Relaxed structures from a DFT study of interstitial H in HfZrO4 (P21)

They can include metastable forms and reference structures, such as a clean host or a free molecule. Learned potentials proposed many of the starting structures, and made any amorphous part.

A periodic cell (HHf16O64Zr16, charge -3), relaxed in r2SCAN:
97
Lattice="-0.0046 0 10.5321 10.0993 0 5.2652 -0.0023 10.1551 5.266" pbc="T T T"
O 2.175 0.733 1.942
Zr 1.159 2.613 2.485
Zr 3.878 0.003 2.827
O 2.936 3.238 3.333
O 0.289 1.266 3.932
O 5.248 1.282 3.89
O 0.114 6.366 3.875
O 0.327 3.809 4.033
O 2.895 0.749 4.615
O 7.919 0.836 4.62
O 2.843 5.853 4.552
Hf 3.884 2.578 5.106
Hf 6.232 0.035 5.449
Hf 1.14 5.148 5.403
Hf 1.184 0.026 5.461
O 2.235 3.344 5.982
O 7.265 3.35 5.992
O 2.208 8.392 5.967
O 4.85 6.359 6.439
O 4.872 1.331 6.501
O 9.925 1.343 6.485
O 4.891 3.848 6.691
O 7.321 5.952 7.034
O 7.141 0.65 7.217
O 2.179 0.758 7.211
O 2.129 5.839 7.17
Zr 1.176 2.603 7.726
Zr 1.156 7.685 7.739
Zr 6.27 2.57 7.8
Zr 6.347 7.581 7.804
Zr 3.822 5.084 8.047
Zr 3.884 0.018 8.083
Zr 8.894 0.133 8.116
Zr 8.685 4.863 8.319
O 8.27 2.641 8.384
O 2.841 3.25 8.635
H 6.914 4.339 8.6
O 2.863 8.357 8.618
O 7.95 8.566 8.602
O 5.147 6.327 9.047
O 0.162 6.386 9.055
O 0.219 1.348 9.181
O 5.258 1.269 9.175
O 0.183 3.876 9.321
O 5.076 3.772 9.393
O 0.188 8.914 9.354
O 5.233 8.885 9.392
O 7.651 6.307 9.623
O 2.801 5.854 9.819
O 7.96 0.611 9.931
O 2.865 0.729 9.851
Hf 8.927 2.591 10.324
Hf 8.924 7.735 10.316
Hf 3.843 2.533 10.427
Hf 3.883 7.593 10.373
Hf 6.421 4.926 10.519
Hf 1.177 0.051 10.737
Hf 1.14 5.131 10.707
Hf 6.227 0 10.757
O 7.134 3.055 11.176
O 2.18 3.305 11.249
O 7.264 8.431 11.243
O 2.231 8.394 11.252
O 4.848 6.373 11.724
O 9.865 6.431 11.689
O 4.822 1.262 11.782
O 9.928 1.344 11.77
O 9.94 3.877 11.923
O 4.87 3.808 11.956
O 4.885 8.918 11.966
O 9.923 8.983 11.958
O 7.223 5.742 12.331
O 7.19 0.727 12.507
O 2.168 5.791 12.47
Zr 6.215 2.56 13.023
Zr 1.151 7.615 12.994
Zr 6.248 7.621 12.951
Zr 8.944 0.132 13.336
Zr 3.9 5.108 13.295
Zr 8.916 5.135 13.29
O 7.957 3.27 13.848
O 7.946 8.331 13.835
O 2.894 8.335 13.868
O 5.248 6.366 14.375
O 5.256 3.839 14.618
O 5.24 8.898 14.627
O 0.227 8.957 14.596
O 7.885 5.854 15.016
Hf 3.878 7.633 15.634
Hf 8.905 7.656 15.62
Hf 8.942 2.631 15.664
Hf 6.232 5.132 15.982
O 7.242 8.383 16.499
O 10.032 6.499 16.868
O 9.908 3.901 17.191
O 9.927 8.969 17.234
O 4.892 8.879 17.26

A periodic cell (HHf32O128Zr32, charge +1), relaxed in r2SCAN:
193
Lattice="10.1016 -10.1551 -0.0009 -10.1016 -10.1551 0.0009 -10.097 0 -10.5312" pbc="T T T"
Hf -13.981 -15.232 -10.353
Hf -8.927 -15.232 -10.356
Hf -19.02 -10.156 -10.369
Hf -8.928 -10.155 -10.352
Hf -13.982 -5.075 -10.357
Hf -8.929 -5.077 -10.358
Hf -13.988 -10.154 -10.347
Hf -3.881 -10.154 -10.345
O -7.9 -17.031 -9.824
O -12.955 -11.955 -9.824
O -7.903 -11.95 -9.827
O -2.837 -11.938 -9.819
O -12.95 -6.873 -9.827
O -7.901 -6.875 -9.825
O -2.85 -6.879 -9.812
O -7.898 -1.8 -9.824
O -10.302 -13.964 -9.324
O -5.246 -13.957 -9.332
O -15.357 -8.879 -9.322
O -10.296 -8.881 -9.328
O -5.237 -8.875 -9.305
O -0.19 -8.891 -9.347
O -10.296 -3.804 -9.329
O -5.247 -3.803 -9.324
O -10.287 -16.507 -9.118
O -5.229 -16.499 -9.127
O -15.337 -11.42 -9.119
O -10.288 -11.421 -9.121
O -5.228 -11.418 -9.112
O -0.168 -11.431 -9.136
O -10.283 -6.343 -9.126
O -5.236 -6.34 -9.122
O -7.958 -19.613 -8.597
O -13 -14.53 -8.597
O -7.947 -14.524 -8.603
O -2.892 -14.524 -8.609
O -13 -9.45 -8.601
O -7.943 -9.449 -8.599
O -7.944 -4.372 -8.602
O -2.886 -9.449 -8.545
Zr -8.912 -17.768 -8.063
Zr -13.972 -12.681 -8.055
Zr -8.924 -12.681 -8.06
Zr -3.866 -12.693 -8.057
Zr -13.967 -7.611 -8.056
Zr -8.921 -7.606 -8.058
Zr -3.871 -7.592 -8.054
Zr -8.905 -2.543 -8.054
Zr -1.143 -10.176 -7.809
Zr -11.284 -15.212 -7.739
Zr -6.233 -15.227 -7.741
Zr -16.336 -10.144 -7.729
Zr -11.289 -10.146 -7.723
Zr -6.239 -10.144 -7.723
Zr -11.285 -5.072 -7.732
Zr -6.233 -5.067 -7.724
O -7.207 -17.068 -7.187
O -12.262 -11.991 -7.181
O -7.217 -11.982 -7.186
O -2.155 -11.989 -7.194
O -12.259 -6.909 -7.185
O -7.203 -6.916 -7.182
O -2.148 -6.933 -7.161
O -7.212 -1.829 -7.176
O -4.875 -13.966 -6.669
O -9.925 -13.948 -6.663
O -14.979 -8.882 -6.659
O -9.921 -8.88 -6.663
O 0.126 -8.861 -6.675
O -9.926 -3.801 -6.662
O -4.87 -3.803 -6.659
O -4.828 -8.893 -6.618
O -9.878 -16.46 -6.47
O -4.858 -16.498 -6.461
O -14.965 -11.418 -6.455
O -9.912 -11.415 -6.457
O -4.883 -11.435 -6.452
O 0.179 -11.405 -6.463
O -9.905 -6.34 -6.46
O -4.854 -6.343 -6.462
O -7.252 -14.493 -5.968
O -2.209 -14.493 -5.964
O -12.31 -9.412 -5.958
O -7.242 -9.414 -5.953
O 2.835 -9.402 -5.968
O -2.192 -4.356 -5.956
O -7.257 -4.335 -5.962
O -2.174 -9.502 -5.864
Hf -6.225 -17.763 -5.43
Hf -11.28 -12.687 -5.428
Hf -6.25 -12.714 -5.435
Hf -1.19 -12.707 -5.436
Hf -11.279 -7.612 -5.43
Hf -6.236 -7.599 -5.426
Hf -1.116 -7.49 -5.42
Hf -6.226 -2.539 -5.425
Hf -8.915 -15.202 -5.083
Hf -3.885 -15.234 -5.09
Hf -13.985 -10.151 -5.087
Hf 1.186 -10.158 -5.095
Hf -8.937 -10.149 -5.09
H -1.601 -9.83 -5.146
Hf -8.934 -5.072 -5.088
Hf -3.881 -5.073 -5.088
Hf -4.036 -10.189 -5.033
O -2.855 -17.03 -4.558
O -7.915 -11.959 -4.564
O -2.87 -11.946 -4.567
O 2.189 -11.945 -4.564
O -7.903 -6.87 -4.555
O -2.842 -6.88 -4.56
O 2.192 -6.871 -4.562
O -2.859 -1.8 -4.562
O -5.25 -13.956 -4.061
O -0.202 -13.955 -4.061
O -10.306 -8.877 -4.062
O -0.247 -8.885 -4.097
O 4.84 -8.882 -4.058
O -5.252 -3.805 -4.06
O -0.199 -3.797 -4.058
O -5.301 -8.876 -4.022
O -5.24 -16.496 -3.856
O -0.186 -16.495 -3.856
O -10.293 -11.415 -3.856
O -0.211 -11.409 -3.865
O 4.859 -11.42 -3.853
O -5.224 -6.346 -3.859
O -0.18 -6.33 -3.869
O -5.263 -11.421 -3.85
O -2.918 -9.473 -3.352
O -2.906 -19.604 -3.331
O -7.941 -14.515 -3.338
O -2.896 -14.52 -3.338
O 2.151 -14.516 -3.339
O -7.965 -9.457 -3.329
O 2.133 -9.447 -3.337
O -2.897 -4.37 -3.339
Zr -3.876 -17.764 -2.792
Zr -8.928 -12.675 -2.79
Zr -3.869 -12.692 -2.789
Zr 1.168 -12.679 -2.795
Zr -8.928 -7.607 -2.789
Zr -3.866 -7.608 -2.786
Zr 1.189 -7.606 -2.789
Zr -3.875 -2.527 -2.793
Zr -6.235 -15.221 -2.46
Zr -1.187 -15.225 -2.459
Zr -11.295 -10.143 -2.462
Zr 3.86 -10.143 -2.455
Zr -6.242 -5.069 -2.465
Zr -1.191 -5.057 -2.456
Zr -1.2 -10.151 -2.425
Zr -6.263 -10.137 -2.43
O -2.167 -17.065 -1.912
O -7.221 -11.979 -1.908
O -2.167 -11.989 -1.91
O 2.883 -11.983 -1.92
O -7.211 -6.911 -1.918
O -2.156 -6.911 -1.922
O 2.885 -6.91 -1.918
O -2.163 -1.833 -1.918
O -4.873 -13.961 -1.397
O 0.174 -13.957 -1.398
O -9.93 -8.883 -1.401
O -4.871 -8.88 -1.387
O 0.173 -8.879 -1.403
O 5.226 -8.881 -1.389
O -4.877 -3.802 -1.401
O 0.178 -3.803 -1.4
O -4.863 -16.498 -1.19
O 0.191 -16.496 -1.193
O -9.915 -11.42 -1.193
O -4.864 -11.42 -1.192
O 0.183 -11.416 -1.192
O 5.24 -11.413 -1.185
O -4.854 -6.339 -1.198
O 0.192 -6.341 -1.2
O -2.209 -14.494 -0.691
O 2.845 -14.493 -0.696
O -7.256 -9.403 -0.686
O -2.214 -9.409 -0.692
O 2.842 -9.409 -0.693
O 7.892 -9.415 -0.677
O -2.208 -4.336 -0.7
O 2.846 -4.338 -0.695
Hf -1.179 -17.765 -0.169
Hf -6.228 -12.695 -0.162
Hf -1.181 -12.696 -0.157
Hf 3.868 -12.691 -0.165
Hf -6.221 -7.602 -0.163
Hf -1.176 -7.609 -0.159
Hf 3.873 -7.616 -0.159
Hf -1.181 -2.545 -0.173

A periodic cell (HHf32O128Zr32, charge -1), relaxed in r2SCAN:
193
Lattice="10.1016 -10.1551 -0.0009 -10.1016 -10.1551 0.0009 -10.097 0 -10.5312" pbc="T T T"
Hf -13.98 -15.211 -10.357
Hf -19.039 -10.157 -10.361
Hf -13.96 -10.163 -10.366
Hf -8.925 -10.136 -10.36
Hf -3.875 -10.142 -10.369
Hf -13.971 -5.059 -10.357
Hf -8.924 -5.064 -10.364
Hf -8.921 -15.22 -10.347
O -7.915 -1.814 -9.851
O -7.857 -17.024 -9.766
O -12.946 -11.956 -9.833
O -7.891 -11.914 -9.841
O -2.844 -11.945 -9.843
O -12.96 -6.86 -9.82
O -7.896 -6.858 -9.828
O -2.832 -6.851 -9.828
O -15.285 -8.875 -9.375
O -10.297 -13.963 -9.35
O -5.227 -13.923 -9.341
O -10.295 -8.868 -9.329
O -5.242 -8.865 -9.339
O -0.212 -8.873 -9.327
O -10.296 -3.801 -9.345
O -5.253 -3.785 -9.333
O -10.237 -16.505 -9.092
O -5.262 -16.467 -9.12
O -15.337 -11.393 -9.13
O -10.277 -11.414 -9.127
O -5.226 -11.396 -9.133
O -0.19 -11.419 -9.133
O -10.286 -6.337 -9.122
O -5.232 -6.326 -9.131
O -7.907 -14.428 -8.661
O -8.009 -19.663 -8.605
O -13.007 -14.515 -8.609
O -2.887 -14.508 -8.612
O -12.974 -9.446 -8.607
O -7.938 -9.42 -8.616
O -2.897 -9.448 -8.608
O -7.947 -4.365 -8.607
Zr -13.98 -12.66 -8.057
Zr -8.909 -12.664 -8.06
Zr -3.854 -12.656 -8.076
Zr -14.007 -7.603 -8.062
Zr -8.919 -7.595 -8.064
Zr -3.876 -7.596 -8.067
Zr -8.906 -2.513 -8.064
Zr -8.858 -17.775 -8.041
Zr -11.298 -15.237 -7.73
Zr -6.245 -15.137 -7.715
Zr -11.285 -10.145 -7.719
Zr -6.231 -10.115 -7.741
Zr -1.171 -10.13 -7.738
Zr -16.309 -10.047 -7.715
Zr -11.292 -5.067 -7.733
Zr -6.237 -5.055 -7.732
H -6.439 -18.275 -7.565
O -12.254 -11.987 -7.193
O -2.147 -11.983 -7.198
O -7.197 -11.923 -7.198
O -12.279 -6.912 -7.182
O -7.21 -6.897 -7.186
O -2.198 -6.92 -7.185
O -7.219 -1.814 -7.186
O -7.567 -16.583 -6.92
O -9.916 -13.978 -6.723
O -4.849 -13.929 -6.666
O -9.898 -8.875 -6.67
O -4.867 -8.857 -6.666
O -9.924 -3.802 -6.677
O -4.878 -3.793 -6.674
O -14.77 -8.933 -6.563
O 0.203 -8.877 -6.649
O -4.917 -16.488 -6.506
O -14.961 -11.416 -6.463
O -9.886 -11.427 -6.456
O -4.831 -11.383 -6.478
O 0.188 -11.417 -6.461
O -9.916 -6.339 -6.459
O -4.866 -6.324 -6.459
O 0.064 -6.346 -6.421
O -2.204 -14.492 -5.967
O -7.25 -14.3 -5.959
O -7.247 -9.393 -5.962
O -2.194 -9.419 -5.971
O -7.259 -4.329 -5.967
O -2.217 -4.327 -5.975
O -12.225 -9.456 -5.923
O 2.861 -9.472 -5.91
Hf -6.249 -17.832 -5.569
Hf -6.231 -2.516 -5.454
Hf -11.252 -12.717 -5.442
Hf -1.18 -12.693 -5.441
Hf -6.205 -12.617 -5.427
Hf -11.279 -7.622 -5.435
Hf -6.226 -7.597 -5.431
Hf -1.197 -7.618 -5.412
Hf -8.816 -15.334 -5.198
Hf -3.893 -15.227 -5.096
Hf -13.953 -10.157 -5.072
Hf 1.149 -10.168 -5.073
Hf -8.925 -10.139 -5.091
Hf -3.87 -10.131 -5.092
Hf -8.933 -5.068 -5.096
Hf -3.886 -5.056 -5.099
O -2.852 -17.024 -4.577
O 2.19 -11.968 -4.562
O -2.846 -11.939 -4.568
O -7.901 -6.861 -4.558
O -2.86 -6.855 -4.557
O -2.83 -1.824 -4.562
O -7.869 -11.887 -4.543
O 2.234 -6.95 -4.516
O -0.198 -13.957 -4.072
O -5.235 -13.923 -4.074
O -10.289 -8.874 -4.053
O -5.244 -8.862 -4.069
O -0.21 -8.891 -4.051
O 4.831 -8.855 -4.056
O -5.25 -3.79 -4.07
O -0.151 -3.831 -4.119
O -5.215 -16.465 -3.87
O -0.182 -16.495 -3.854
O -10.275 -11.43 -3.86
O -5.21 -11.388 -3.855
O -0.187 -11.426 -3.858
O 4.878 -11.409 -3.864
O -5.239 -6.329 -3.854
O -0.153 -6.365 -3.841
O -7.923 -14.553 -3.375
O -2.892 -14.518 -3.355
O -2.891 -19.59 -3.332
O 2.151 -14.527 -3.342
O 2.125 -9.489 -3.31
O -7.938 -9.414 -3.338
O -2.886 -9.427 -3.346
O -2.886 -4.368 -3.346
Zr -3.886 -17.746 -2.811
Zr -8.904 -12.713 -2.835
Zr -3.865 -12.675 -2.8
Zr 1.187 -12.683 -2.795
Zr -8.919 -7.595 -2.792
Zr -3.872 -7.593 -2.793
Zr 1.194 -7.614 -2.78
Zr -3.865 -2.527 -2.803
Zr -6.226 -15.215 -2.477
Zr -1.192 -15.222 -2.467
Zr -11.278 -10.147 -2.467
Zr -6.243 -10.134 -2.466
Zr -1.18 -10.136 -2.465
Zr 3.871 -10.13 -2.476
Zr -6.238 -5.053 -2.466
Zr -1.161 -5.077 -2.499
O -2.157 -17.059 -1.927
O -7.207 -11.983 -1.932
O -2.158 -11.975 -1.92
O 2.898 -11.987 -1.931
O -7.216 -6.892 -1.897
O -2.156 -6.906 -1.923
O 2.899 -6.894 -1.909
O -2.163 -1.82 -1.924
O 0.18 -13.961 -1.407
O -4.867 -13.948 -1.404
O -9.919 -8.879 -1.4
O -4.876 -8.875 -1.418
O 0.175 -8.88 -1.387
O 5.235 -8.869 -1.402
O -4.872 -3.797 -1.408
O 0.179 -3.807 -1.43
O -4.849 -16.488 -1.198
O 0.198 -16.496 -1.177
O -9.91 -11.426 -1.208
O -4.856 -11.412 -1.204
O 0.196 -11.415 -1.198
O 5.243 -11.409 -1.201
O -4.85 -6.333 -1.195
O 0.194 -6.34 -1.186
O -2.208 -14.482 -0.708
O 2.845 -14.48 -0.707
O -7.254 -9.405 -0.686
O -2.201 -9.4 -0.705
O 2.847 -9.392 -0.704
O 7.905 -9.408 -0.7
O -2.204 -4.333 -0.711
O 2.843 -4.323 -0.708
Hf -1.176 -17.769 -0.164
Hf -6.23 -12.677 -0.17
Hf -1.169 -12.69 -0.168
Hf 3.871 -12.674 -0.173
Hf -6.208 -7.604 -0.168
Hf -1.183 -7.6 -0.161
Hf 3.877 -7.598 -0.172
Hf -1.174 -2.54 -0.18

A periodic cell (HHf32O128Zr32, charge -3), relaxed in r2SCAN:
193
Lattice="10.1016 -10.1551 -0.0009 -10.1016 -10.1551 0.0009 -10.097 0 -10.5312" pbc="T T T"
Hf -16.499 -7.761 -10.482
Hf -19.064 -10.175 -10.353
Hf -13.944 -10.17 -10.397
Hf -8.917 -10.111 -10.363
Hf -13.954 -15.219 -10.335
Hf -8.917 -15.153 -10.297
Hf -3.864 -10.152 -10.349
Hf -13.982 -5.114 -10.345
Hf -8.907 -5.044 -10.334
H -8.358 -18.453 -10.086
O -2.887 -11.968 -9.856
O -7.967 -1.951 -9.923
O -12.948 -11.974 -9.833
O -7.893 -11.864 -9.838
O -12.892 -6.868 -9.804
O -7.878 -6.858 -9.81
O -2.816 -6.861 -9.815
O -7.57 -16.499 -9.563
O -5.239 -13.971 -9.381
O -15.205 -8.926 -9.355
O -10.314 -13.919 -9.315
O -5.249 -8.872 -9.332
O -0.333 -8.922 -9.288
O -10.274 -8.844 -9.315
O -10.293 -3.801 -9.326
O -5.236 -3.803 -9.332
O -0.281 -11.453 -9.188
O -15.35 -11.432 -9.175
O -10.177 -16.511 -9.144
O -10.296 -11.371 -9.138
O -5.247 -11.419 -9.111
O -10.252 -6.32 -9.1
O -5.213 -6.337 -9.107
O -5.111 -16.524 -9.029
O -12.983 -14.527 -8.588
O -2.867 -14.506 -8.601
O -7.924 -14.261 -8.606
O -12.943 -9.466 -8.612
O -2.931 -9.47 -8.582
O -7.936 -9.415 -8.594
O -7.943 -4.372 -8.577
O 1.812 -10.032 -8.408
Zr -8.64 -18.017 -8.21
Zr -13.972 -12.668 -8.062
Zr -3.871 -12.698 -8.064
Zr -3.855 -7.61 -8.052
Zr -8.894 -2.433 -8.092
Zr -8.934 -12.586 -8.041
Zr -13.926 -7.626 -8.021
Zr -8.901 -7.579 -8.045
Zr -6.345 -15.281 -7.812
Zr -16.383 -10.085 -7.831
Zr -11.236 -15.258 -7.729
Zr -11.273 -10.115 -7.711
Zr -6.224 -10.119 -7.721
Zr -1.151 -10.108 -7.723
Zr -11.258 -5.028 -7.731
Zr -6.231 -5.046 -7.721
O -12.256 -11.958 -7.189
O -2.165 -11.988 -7.189
O -7.229 -11.887 -7.156
O -12.225 -6.88 -7.169
O -7.194 -6.894 -7.165
O -2.171 -6.908 -7.183
O -7.154 -1.915 -7.195
O -7.328 -16.884 -7.001
O -4.9 -13.96 -6.705
O -9.928 -13.909 -6.687
O -4.872 -8.861 -6.651
O -9.897 -3.762 -6.671
O -4.858 -3.791 -6.669
O -14.965 -8.856 -6.643
O -9.907 -8.847 -6.647
O 0.185 -8.832 -6.621
O -14.942 -11.393 -6.48
O -4.846 -11.403 -6.463
O 0.179 -11.391 -6.461
O -4.855 -16.494 -6.433
O -9.918 -11.374 -6.436
O -9.882 -6.312 -6.441
O -4.848 -6.327 -6.439
O 0.076 -6.246 -6.35
O -2.196 -14.474 -5.962
O -7.275 -14.41 -5.967
O -12.309 -9.37 -5.96
O -2.207 -9.398 -5.964
O 2.819 -9.34 -6.017
O -2.213 -4.308 -5.966
O -7.252 -9.372 -5.937
O -7.222 -4.358 -5.935
Hf -6.224 -12.682 -5.457
Hf -6.225 -17.741 -5.444
Hf -11.283 -12.686 -5.437
Hf -1.165 -12.674 -5.447
Hf -11.258 -7.583 -5.419
Hf -6.212 -7.589 -5.411
Hf -1.166 -7.587 -5.42
Hf -6.21 -2.52 -5.449
Hf -8.91 -15.228 -5.106
Hf -3.887 -15.218 -5.116
Hf -13.997 -10.127 -5.109
Hf -8.917 -10.13 -5.066
Hf -3.867 -10.137 -5.088
Hf 1.165 -10.103 -5.117
Hf -3.864 -5.062 -5.079
Hf -8.911 -5.046 -5.081
O -2.835 -17.01 -4.555
O -7.893 -11.918 -4.558
O -2.835 -11.935 -4.562
O 2.208 -11.933 -4.587
O -2.854 -1.777 -4.569
O -7.885 -6.86 -4.518
O -2.853 -6.848 -4.537
O 2.221 -6.841 -4.495
O -5.234 -13.945 -4.082
O -0.185 -13.937 -4.071
O -10.293 -8.862 -4.051
O -5.237 -8.867 -4.058
O 4.852 -8.862 -4.055
O -5.237 -3.795 -4.061
O -0.183 -3.794 -4.075
O -0.196 -8.859 -4.042
O -10.288 -11.406 -3.86
O -5.214 -11.415 -3.87
O -0.168 -11.4 -3.864
O 4.867 -11.396 -3.87
O -5.21 -16.481 -3.84
O -0.175 -16.474 -3.849
O -5.246 -6.339 -3.823
O -0.167 -6.336 -3.796
O 2.168 -9.425 -3.361
O -2.895 -19.583 -3.346
O -7.936 -14.511 -3.327
O -2.88 -14.516 -3.344
O 2.163 -14.521 -3.329
O -7.942 -9.438 -3.29
O -2.888 -9.44 -3.331
O -2.876 -4.343 -3.336
Zr -3.844 -17.743 -2.783
Zr -8.916 -12.677 -2.802
Zr -3.856 -12.681 -2.806
Zr 1.204 -12.663 -2.802
Zr -8.919 -7.581 -2.769
Zr 1.201 -7.582 -2.777
Zr -3.886 -2.519 -2.802
Zr -3.895 -7.597 -2.74
Zr -6.229 -15.211 -2.463
Zr -1.177 -15.202 -2.457
Zr -6.206 -10.164 -2.462
Zr -11.299 -10.136 -2.461
Zr -1.168 -10.125 -2.473
Zr 3.873 -10.112 -2.468
Zr -1.18 -5.061 -2.452
Zr -6.239 -5.098 -2.394
O -7.165 -12.056 -1.972
O -2.13 -17.047 -1.908
O -2.148 -11.969 -1.926
O 2.891 -11.929 -1.934
O -2.156 -6.901 -1.904
O 2.916 -6.894 -1.902
O -2.173 -1.822 -1.925
O -7.254 -6.958 -1.786
O -4.856 -13.963 -1.408
O 0.16 -13.914 -1.414
O -9.935 -8.869 -1.398
O -4.86 -8.904 -1.404
O 0.196 -8.865 -1.397
O 5.238 -8.863 -1.399
O -4.882 -3.795 -1.418
O 0.184 -3.795 -1.399
O -4.829 -16.49 -1.18
O 0.238 -16.46 -1.174
O -9.92 -11.414 -1.231
O -4.812 -11.443 -1.234
O 0.207 -11.39 -1.2
O 5.236 -11.402 -1.201
O -4.87 -6.343 -1.159
O 0.211 -6.325 -1.164
O -2.198 -14.473 -0.696
O 2.803 -14.379 -0.745
O -2.169 -9.402 -0.698
O 2.849 -9.369 -0.706
O 7.885 -9.401 -0.703
O 2.882 -4.373 -0.685
O -2.208 -4.346 -0.691
O -7.124 -9.699 -0.618
Hf -6.217 -12.69 -0.188
Hf -1.165 -12.666 -0.176
Hf 3.867 -12.668 -0.163
Hf -1.154 -7.593 -0.154
Hf 3.894 -7.588 -0.159
Hf -1.189 -2.536 -0.166
Hf -1.121 -17.741 -0.128

A periodic cell (HHf32O128Zr32, charge -2, atomic moments summing to 0.7 μB), relaxed in r2SCAN:
193
Lattice="10.1016 -10.1551 -0.0009 -10.1016 -10.1551 0.0009 -10.097 0 -10.5312" pbc="T T T"
Hf -13.983 -10.144 -10.37
Hf -8.921 -10.114 -10.366
Hf -13.956 -15.226 -10.346
Hf -8.92 -15.13 -10.325
Hf -3.862 -10.151 -10.348
Hf -19.036 -10.137 -10.347
Hf -13.972 -5.103 -10.35
Hf -8.91 -5.056 -10.346
H -8.422 -18.376 -10.127
O -7.933 -1.904 -9.889
O -12.956 -11.955 -9.837
O -2.862 -11.957 -9.846
O -7.895 -11.872 -9.839
O -12.902 -6.878 -9.813
O -7.882 -6.863 -9.82
O -2.818 -6.867 -9.822
O -7.547 -16.473 -9.606
O -5.242 -13.975 -9.382
O -10.32 -13.916 -9.317
O -15.334 -8.909 -9.306
O -5.249 -8.874 -9.332
O -0.338 -8.931 -9.285
O -10.287 -8.849 -9.32
O -10.287 -3.801 -9.328
O -5.233 -3.807 -9.336
O -10.191 -16.501 -9.172
O -0.223 -11.443 -9.158
O -15.336 -11.434 -9.143
O -10.3 -11.372 -9.14
O -5.24 -11.424 -9.114
O -10.258 -6.324 -9.113
O -5.211 -6.341 -9.111
O -5.101 -16.517 -9.048
O -12.979 -14.528 -8.596
O -2.868 -14.51 -8.61
O -7.939 -14.283 -8.6
O -12.985 -9.457 -8.611
O -2.932 -9.47 -8.58
O -7.94 -9.421 -8.598
O -7.939 -4.378 -8.587
O -8.119 -20.002 -8.464
Zr -8.744 -17.913 -8.251
Zr -13.957 -12.687 -8.067
Zr -3.872 -12.702 -8.063
Zr -8.904 -7.584 -8.051
Zr -3.85 -7.612 -8.055
Zr -8.897 -2.478 -8.09
Zr -8.934 -12.589 -8.047
Zr -13.934 -7.616 -8.02
Zr -6.341 -15.3 -7.829
Zr -11.235 -15.242 -7.731
Zr -16.33 -10.163 -7.724
Zr -11.285 -10.115 -7.721
Zr -6.225 -10.125 -7.725
Zr -1.161 -10.12 -7.719
Zr -6.224 -5.056 -7.724
Zr -11.263 -5.039 -7.734
O -12.259 -11.961 -7.188
O -2.161 -11.992 -7.189
O -7.229 -11.903 -7.16
O -12.228 -6.886 -7.175
O -7.193 -6.898 -7.173
O -2.152 -6.901 -7.193
O -7.16 -1.905 -7.187
O -7.224 -17.033 -7.095
O -4.901 -13.971 -6.714
O -9.926 -13.909 -6.676
O -9.913 -8.854 -6.659
O -4.868 -8.869 -6.654
O -9.9 -3.779 -6.671
O -4.854 -3.8 -6.666
O -14.959 -8.876 -6.641
O 0.208 -8.847 -6.642
O -14.951 -11.408 -6.467
O -4.848 -11.415 -6.464
O 0.196 -11.401 -6.469
O -9.884 -6.32 -6.45
O -4.844 -16.504 -6.432
O -9.954 -16.428 -6.413
O -9.924 -11.375 -6.446
O -4.845 -6.335 -6.444
O -7.27 -14.468 -5.982
O -2.197 -14.477 -5.966
O -12.308 -9.38 -5.964
O -2.199 -9.396 -5.963
O 2.869 -9.408 -5.958
O -2.2 -4.319 -5.972
O -7.251 -9.377 -5.949
O -7.226 -4.357 -5.943
Hf -6.226 -12.703 -5.465
Hf -6.217 -17.752 -5.421
Hf -11.277 -12.682 -5.435
Hf -1.163 -12.677 -5.447
Hf -11.261 -7.589 -5.425
Hf -6.214 -7.597 -5.418
Hf -1.143 -7.589 -5.443
Hf -6.215 -2.541 -5.428
Hf -8.925 -15.218 -5.103
Hf -3.886 -15.222 -5.117
Hf -13.984 -10.135 -5.092
Hf -8.915 -10.136 -5.078
Hf -3.868 -10.144 -5.095
Hf 1.17 -10.116 -5.113
Hf -8.917 -5.052 -5.087
Hf -3.856 -5.074 -5.084
O -2.837 -17.017 -4.556
O -7.895 -11.936 -4.568
O -2.832 -11.936 -4.565
O 2.205 -11.948 -4.58
O -2.841 -6.862 -4.552
O -2.85 -1.783 -4.566
O -7.886 -6.86 -4.532
O 2.213 -6.849 -4.532
O -5.237 -13.952 -4.085
O -0.187 -13.94 -4.07
O -10.292 -8.865 -4.061
O -5.238 -8.872 -4.059
O -0.196 -8.861 -4.053
O -5.237 -3.806 -4.058
O -0.19 -3.789 -4.066
O 4.866 -8.868 -4.047
O -0.18 -16.477 -3.859
O -10.281 -11.407 -3.861
O -5.215 -11.422 -3.873
O -0.168 -11.401 -3.865
O 4.871 -11.408 -3.862
O -5.213 -16.487 -3.841
O -5.233 -6.343 -3.825
O -0.172 -6.332 -3.828
O 2.163 -9.425 -3.351
O -2.887 -19.588 -3.345
O -7.937 -14.512 -3.334
O -2.883 -14.516 -3.346
O 2.164 -14.518 -3.339
O -7.942 -9.441 -3.313
O -2.895 -9.441 -3.333
O -2.877 -4.351 -3.341
Zr -3.845 -17.746 -2.782
Zr -8.911 -12.672 -2.798
Zr -3.859 -12.681 -2.808
Zr 1.201 -12.663 -2.799
Zr -8.932 -7.588 -2.79
Zr -3.878 -7.603 -2.763
Zr 1.196 -7.586 -2.791
Zr -3.873 -2.523 -2.794
Zr -6.23 -15.211 -2.467
Zr -1.178 -15.199 -2.461
Zr -6.21 -10.159 -2.469
Zr -11.29 -10.143 -2.46
Zr -1.176 -10.129 -2.471
Zr 3.873 -10.116 -2.467
Zr -1.176 -5.054 -2.455
Zr -6.237 -5.077 -2.422
O -7.169 -12.039 -1.962
O -2.131 -17.045 -1.911
O -2.149 -11.973 -1.932
O 2.893 -11.928 -1.934
O -2.167 -6.889 -1.907
O 2.909 -6.895 -1.914
O -2.159 -1.826 -1.923
O -7.253 -6.943 -1.829
O -4.858 -13.96 -1.412
O 0.16 -13.913 -1.412
O -9.94 -8.869 -1.41
O -4.859 -8.881 -1.388
O 0.185 -8.863 -1.404
O 5.238 -8.866 -1.397
O -4.871 -3.802 -1.419
O 0.191 -3.792 -1.398
O -4.834 -16.49 -1.186
O 0.241 -16.459 -1.189
O -9.905 -11.405 -1.214
O -4.823 -11.428 -1.218
O 0.201 -11.389 -1.201
O 5.245 -11.407 -1.198
O 0.206 -6.327 -1.182
O -4.907 -6.346 -1.142
O 2.803 -14.366 -0.763
O -2.2 -14.472 -0.698
O -7.143 -9.615 -0.667
O -2.191 -9.409 -0.695
O 2.848 -9.374 -0.706
O 7.886 -9.4 -0.706
O 2.875 -4.362 -0.69
O -2.198 -4.337 -0.694
Hf -1.129 -17.748 -0.15
Hf -6.217 -12.691 -0.183
Hf -1.178 -12.659 -0.176
Hf 3.87 -12.666 -0.167
Hf -1.161 -7.6 -0.163
Hf 3.891 -7.595 -0.164
Hf -1.171 -2.526 -0.161
Hf -6.358 -7.68 -0.06
